Relaxed structures: Fm-3m Pd(110) on Cmcm InPO4(112)

5 cells of Pd(110) on 1 of InPO4(112), with [1-12] along [1-10]; the film is strained by +1.7% and −2.3% in the plane and +1.0% along its normal. The learned potential PET-MAD placed the film on the substrate, for up to three pairs of terminations. DFT then relaxed up to 6 Å on each side of the interface, with the rest of the substrate held and the rest of the film rigid, and the same atoms of each slab alone.

The interface (In14O56P14Pd45), relaxed in r2SCAN+rVV10:
129
Lattice="4.7832 0 0 1.1544 11.1517 0 0 0 44.8" pbc="T T F"
O 5.574 7.843 7.025
O 3.826 5.904 7.077
O 3.449 2.32 7.63
O 5.492 11.113 7.665
P 4.383 7.202 7.759
O 3.388 8.352 7.935
In 4.026 4.188 8.236
In 1.668 9.379 8.163
P 3.593 1.03 8.503
O 2.212 0.46 8.889
O 1.13 3.876 9.07
O 4.908 6.69 9.112
O 4.334 1.461 9.774
O 3.198 4.528 10.176
O 1.635 9.83 10.276
P 1.704 4.117 10.471
O 2.466 7.53 10.552
In 1.203 0.744 10.774
In 4.138 6.345 10.978
O 1.687 2.832 11.341
O 1.091 5.21 11.31
P 1.765 8.633 11.297
O 5.103 8.192 11.672
O 2.849 0.166 11.894
O 2.428 9.131 12.561
O 0.184 1.054 12.852
O 3.543 6.422 13.011
P 3.503 0.617 13.186
O 4.242 4.049 13.204
In 1.155 2.9 13.574
In 4.123 8.475 13.574
O 2.85 1.75 13.944
P 3.589 5.182 13.962
O 4.704 10.528 14.137
O 2.125 4.745 14.297
O 1.036 7.819 14.588
O 4.242 5.619 15.253
O 3.153 8.693 15.544
O 0.574 2.91 15.703
O 1.273 0.536 15.896
P 1.689 8.256 15.879
In 1.155 4.963 16.266
In 4.123 10.538 16.266
O 1.036 9.389 16.636
P 0.62 1.669 16.654
O 1.735 7.016 16.829
O 3.939 1.232 16.989
O 2.85 4.306 17.28
O 1.273 2.106 17.945
O 4.967 5.181 18.236
O 3.543 10.549 18.395
P 3.503 4.744 18.571
O 4.242 8.175 18.588
In 2.969 1.45 18.958
In 1.155 7.026 18.958
O 2.85 5.876 19.328
P 3.589 9.308 19.346
O 3.549 3.503 19.521
O 2.125 8.871 19.681
O 4.664 0.794 19.972
O 4.23 9.742 20.646
O 2.001 1.723 20.9
P 0.55 1.263 21.246
O 5.407 7.071 21.165
O 1.257 4.694 21.327
In 3.014 3.612 21.615
In 1.169 9.139 21.638
O 4.652 2.378 22.004
P 0.64 5.827 22.13
O 0.62 0.013 22.2
O 3.95 5.42 22.482
O 2.809 8.44 22.715
O 1.3 6.191 23.448
O 4.923 9.454 23.577
O 2.533 3.496 23.687
O 2.951 0.993 23.778
P 3.532 8.865 23.967
In 4.759 0.1 24.291
P 2.384 2.201 24.507
In 3.011 5.608 24.557
O 0.869 1.986 24.73
O 2.737 9.919 24.781
O 3.793 7.647 24.876
O 3.094 2.357 25.856
Pd 0.25 1.412 26.804
Pd 3.411 4.192 26.772
Pd 1.447 6.044 26.809
Pd 4.648 8.244 26.839
Pd 3.075 10.44 26.881
Pd 2.597 1.609 28.185
Pd 0.923 3.803 28.159
Pd 3.928 6.11 28.246
Pd 2.238 8.25 28.183
Pd 5.411 10.484 28.192
Pd 0.181 1.605 29.556
Pd 3.293 3.841 29.565
Pd 1.549 6.061 29.599
Pd 4.653 8.307 29.577
Pd 2.993 10.519 29.551
Pd 2.558 1.617 30.93
Pd 0.873 3.84 30.948
Pd 3.955 6.074 30.976
Pd 2.269 8.309 30.956
Pd 5.382 10.547 30.957
Pd 4.935 1.619 32.346
Pd 3.252 3.849 32.346
Pd 1.57 6.08 32.346
Pd 4.671 8.31 32.346
Pd 2.988 10.54 32.346
Pd 2.544 1.62 33.705
Pd 0.861 3.851 33.705
Pd 3.962 6.081 33.705
Pd 2.28 8.311 33.705
Pd 5.38 10.541 33.705
Pd 4.937 1.62 35.092
Pd 3.255 3.85 35.092
Pd 1.572 6.08 35.092
Pd 4.673 8.311 35.092
Pd 2.991 10.541 35.092
Pd 2.547 1.619 36.509
Pd 0.865 3.85 36.509
Pd 3.966 6.08 36.509
Pd 2.283 8.31 36.509
Pd 5.384 10.541 36.509
Pd 4.938 1.62 37.798
Pd 3.256 3.85 37.798
Pd 1.574 6.08 37.798
Pd 4.675 8.311 37.798
Pd 2.992 10.541 37.798

The strained slab of Fm-3m Pd(110) alone (Pd45), relaxed in r2SCAN+rVV10:
45
Lattice="4.7832 0 0 1.1544 11.1517 0 0 0 24" pbc="T T F"
Pd 0.195 1.698 6.544
Pd 3.296 3.929 6.544
Pd 1.613 6.159 6.544
Pd 4.712 8.39 6.544
Pd 3.03 10.62 6.544
Pd 2.587 1.698 7.817
Pd 0.905 3.928 7.817
Pd 4.005 6.158 7.817
Pd 2.321 8.389 7.816
Pd 5.422 10.619 7.816
Pd 0.195 1.696 9.246
Pd 3.297 3.926 9.246
Pd 1.614 6.157 9.246
Pd 4.714 8.387 9.246
Pd 3.032 10.618 9.246
Pd 2.588 1.695 10.616
Pd 0.905 3.925 10.616
Pd 4.006 6.156 10.616
Pd 2.324 8.386 10.616
Pd 5.424 10.616 10.616
Pd 0.197 1.694 12.007
Pd 3.297 3.925 12.007
Pd 1.615 6.155 12.007
Pd 4.716 8.385 12.007
Pd 3.033 10.616 12.007
Pd 2.589 1.696 13.366
Pd 0.906 3.926 13.366
Pd 4.007 6.156 13.366
Pd 2.325 8.387 13.366
Pd 5.425 10.617 13.366
Pd 0.199 1.695 14.753
Pd 3.3 3.926 14.753
Pd 1.617 6.156 14.753
Pd 4.718 8.386 14.753
Pd 3.036 10.617 14.753
Pd 2.592 1.695 16.17
Pd 0.91 3.925 16.17
Pd 4.011 6.155 16.17
Pd 2.328 8.386 16.17
Pd 5.429 10.616 16.17
Pd 0.2 1.695 17.458
Pd 3.301 3.925 17.458
Pd 1.619 6.156 17.458
Pd 4.72 8.386 17.458
Pd 3.037 10.616 17.458
